Relaxed surfaces of Sc3InO6 (Ibca)

Miller indices refer to the conventional cell with roughly a = 9.9 Å, b = 9.9 Å, c = 9.9 Å. A slab's termination, or an adsorbate's site, needn't be the most stable one. Unless it was free, the lattice is the bulk crystal's, which may come from another functional.

A (111) slab (16 In, 96 O and 48 Sc atoms), relaxed in r2SCAN:
160
Lattice="14.027 0 0 -7.0108 12.1645 0 0 0 25.5803" pbc="T T F"
O 0.044 1.972 7.542
O -5.398 11.15 7.486
O 5.314 11.22 7.529
O 3.587 1.878 7.807
O 6.781 8.232 7.817
O 10.668 2.289 7.902
O 8.825 4.897 7.927
O 5.36 5.215 7.923
O 6.815 2.12 7.964
O -1.93 4.873 8.013
O -1.819 11.397 7.994
O 3.76 8.096 8.062
Sc -0.013 0.027 8.252
Sc 8.75 2.85 8.316
Sc 5.035 3.181 8.316
In 7.19 6.232 8.263
In 10.832 0.227 8.447
Sc 1.738 2.658 8.436
Sc 8.418 9.373 8.436
Sc 5.249 9.425 8.547
In -3.743 12.054 8.49
Sc 6.902 0.134 8.567
Sc -1.469 2.907 8.582
Sc 10.489 6 8.574
Sc 3.625 6.155 8.587
In -0.325 5.933 8.781
O -1.915 7.482 8.828
Sc 2.072 8.958 8.841
Sc -1.751 9.52 8.83
O 0.33 10.081 8.827
O 1.53 6.871 8.855
O 3.146 4.16 9.031
O 8.85 0.721 9.096
O 9.011 7.407 9.114
O 0.361 3.935 9.343
O -3.745 9.907 9.315
O 3.393 10.475 9.316
O 1.599 0.978 9.536
O 7.025 10.35 9.481
O 12.513 0.959 9.553
O 5.43 3.062 10.325
O 8.625 3.199 10.302
O 6.928 5.952 10.371
O 6.662 0.17 10.573
O 10.622 5.814 10.58
O 3.735 6.38 10.609
O 5.07 8.852 10.747
O 3.852 0.014 10.836
O -1.876 3.347 10.759
O -0.289 6.197 10.931
O 1.89 8.834 10.866
O -1.577 9.352 10.859
Sc 8.521 1.191 11.136
In 3.718 4.216 11.143
Sc 8.759 6.866 11.125
Sc 1.712 6.796 11.196
Sc -2.031 7.305 11.178
In 0.282 10.312 11.161
Sc -0.028 4.044 11.371
Sc 7.007 4.092 11.356
Sc -3.537 10.216 11.366
Sc 3.562 10.166 11.363
Sc 2.015 0.858 11.541
Sc 12.307 1.342 11.525
In 10.301 3.927 11.55
In 6.744 10.056 11.534
Sc 5.22 1.323 11.567
Sc 5.532 7.012 11.554
O 0.273 2.016 11.844
O -3.831 8.155 11.906
O -5.399 10.983 11.859
O 5.096 11.467 11.853
O 1.867 4.835 11.991
O 1.925 11.464 11.963
O 10.261 1.793 12.087
O 3.425 2.364 12.116
O 7.356 7.995 12.107
O 7.087 2.207 12.333
O 5.386 4.979 12.393
O 8.611 5.093 12.371
O -1.606 7.139 13.21
O 1.619 7.252 13.187
O -0.082 10.024 13.247
O -0.351 4.236 13.473
O 3.58 9.868 13.464
O -3.256 10.438 13.493
O 5.08 0.767 13.618
O 5.138 7.397 13.589
O 1.909 0.765 13.727
O 12.404 1.249 13.722
O 10.837 4.076 13.675
O 6.733 10.215 13.736
In 0.262 2.176 14.046
Sc 1.473 5.22 14.027
In -3.295 8.305 14.031
Sc 1.785 10.908 14.013
Sc 4.99 11.373 14.04
Sc -5.301 10.889 14.055
Sc 10.542 2.015 14.215
Sc 3.443 2.066 14.218
Sc -0.002 8.14 14.224
Sc 7.033 8.187 14.209
In 6.723 1.919 14.419
Sc 9.036 4.926 14.402
Sc 5.294 5.435 14.384
In 3.288 8.015 14.438
Sc -1.516 11.041 14.445
Sc -1.754 5.366 14.456
O 7.295 6.035 14.649
O 10.164 0.053 14.744
O 8.582 2.88 14.721
O 5.116 3.397 14.715
O 1.935 3.38 14.833
O 8.881 8.885 14.822
O 3.271 5.851 14.971
O -3.616 6.418 15
O 0.344 12.061 15.007
O 0.078 6.279 15.209
O -1.619 9.033 15.279
O 1.575 9.169 15.255
O -5.508 11.273 16.027
O 5.407 11.254 16.044
O -0.02 1.881 16.099
O 6.644 8.297 16.238
O 3.613 1.757 16.264
O 10.75 2.324 16.265
O -2.006 4.824 16.466
O 3.86 8.072 16.549
O -1.844 11.511 16.484
Sc 4.933 3.273 16.739
O 5.475 5.36 16.725
O 6.675 2.151 16.753
Sc 8.756 2.711 16.75
O 8.921 4.749 16.752
In 7.331 6.298 16.8
Sc 1.756 2.806 17.033
Sc 3.381 6.076 16.994
Sc -3.484 6.231 17.006
Sc 8.475 9.324 16.998
Sc 0.104 12.097 17.014
In 10.749 0.178 17.09
Sc -1.413 2.858 17.144
Sc 5.267 9.573 17.144
In -3.826 12.005 17.133
Sc 0.002 0.04 17.328
In -0.184 5.999 17.318
Sc 1.97 9.051 17.264
Sc -1.744 9.382 17.264
O 3.246 4.136 17.519
O 8.824 0.834 17.587
O 8.935 7.359 17.568
O 0.19 10.111 17.617
O 1.645 7.017 17.657
O -1.819 7.334 17.654
O -3.663 9.942 17.678
O 0.225 4 17.764
O 3.418 10.354 17.773
O 6.962 10.26 18.038
O 1.691 1.011 18.051
O 12.404 1.081 18.094
